Relaxed point defects in FeTe2 (Pnnm)

Each is one defect in a periodic cell, named by the atoms that it adds and removes. Nearby atoms may have rearranged, and its site needn't be the most stable one. Unless it was free, the lattice is the bulk crystal's, which may come from another functional.

Co in place of one Fe atom (CoFe33Te68, charge +1), relaxed in r2SCAN:
102
Lattice="0 -6.2451 11.6407 5.2455 12.4902 0 -10.4911 6.2451 7.7605" pbc="T T T"
Co 0 0 0
Te 1.446 5.389 1.945
Fe 2.625 9.373 1.94
Te -1.458 0.859 1.954
Fe -0.001 -0.001 3.871
Te -4.068 2.266 3.884
Te 1.178 2.269 3.884
Te -1.177 3.982 3.88
Fe 0 6.247 3.881
Te 1.177 8.511 3.882
Te -1.178 10.224 3.878
Te 4.068 10.219 3.886
Fe 0 12.492 3.878
Te -1.446 0.857 5.82
Fe -2.621 3.122 5.819
Fe 2.622 3.122 5.82
Te -3.798 5.385 5.823
Te 1.447 5.388 5.824
Te -6.683 7.109 5.82
Te -1.447 7.102 5.82
Te 3.799 7.104 5.82
Fe -2.621 9.368 5.821
Fe 2.621 9.368 5.823
Te -3.799 11.632 5.822
Te 1.446 11.634 5.82
Te -1.447 13.348 5.82
Fe -2.63 15.618 5.824
Te -1.178 -2.263 7.759
Fe 0.002 0.001 7.76
Te -4.065 2.266 7.761
Te 1.178 2.266 7.762
Te -6.418 3.977 7.76
Te -1.177 3.976 7.76
Fe -5.248 6.246 7.76
Fe 0.002 6.244 7.764
Te -9.313 8.53 7.76
Te -4.065 8.514 7.76
Te 1.175 8.512 7.763
Te -6.421 10.224 7.76
Te -1.178 10.228 7.76
Fe -5.246 12.495 7.76
Fe 0.002 12.493 7.76
Te -4.06 14.75 7.761
Te -3.8 -0.859 9.703
Te 1.447 -0.858 9.699
Te -1.446 0.855 9.698
Fe -7.876 3.128 9.696
Fe -2.622 3.121 9.701
Fe 2.627 3.126 9.701
Te -9.033 5.388 9.718
Te -3.798 5.386 9.702
Te 1.438 5.38 9.705
Te -6.684 7.109 9.695
Te -1.448 7.103 9.7
Te 3.787 7.102 9.683
Fe -7.871 9.363 9.7
Fe -2.623 9.369 9.7
Fe 2.631 9.362 9.705
Te -3.8 11.634 9.703
Te -6.693 13.347 9.701
Te -1.446 13.348 9.698
Te -1.186 -2.26 11.64
Fe -5.248 -0.002 11.641
Fe 0.001 -0.006 11.641
Te -4.068 2.263 11.64
Te 1.174 2.266 11.641
Te -6.422 3.979 11.639
Te -1.181 3.978 11.642
Te 4.067 3.961 11.641
Fe -5.248 6.246 11.638
Fe 0.004 6.244 11.641
Te -4.07 8.514 11.64
Te 1.171 8.514 11.64
Te -6.424 10.225 11.64
Te -1.181 10.226 11.642
Fe -5.248 12.49 11.641
Te -4.068 14.753 11.641
Fe -2.617 -3.127 13.577
Te -3.8 -0.857 13.581
Te -6.692 0.857 13.58
Te -1.447 0.858 13.579
Fe -7.868 3.122 13.578
Fe -2.625 3.122 13.58
Te -9.045 5.386 13.582
Te -3.799 5.388 13.582
Te 1.437 5.381 13.581
Te -6.693 7.102 13.577
Te -1.448 7.105 13.577
Fe -2.626 9.368 13.582
Te -3.8 11.634 13.58
Fe -5.248 -0.001 15.523
Te -9.314 2.271 15.516
Te -4.069 2.266 15.523
Te -6.423 3.978 15.519
Fe -5.247 6.243 15.52
Te -4.069 8.508 15.522
Te -6.424 10.222 15.516
Te -1.179 10.224 15.517
Fe -5.245 12.491 15.53
Te -3.788 11.632 17.447
Fe -7.871 3.117 17.46
Te -6.693 7.099 17.456
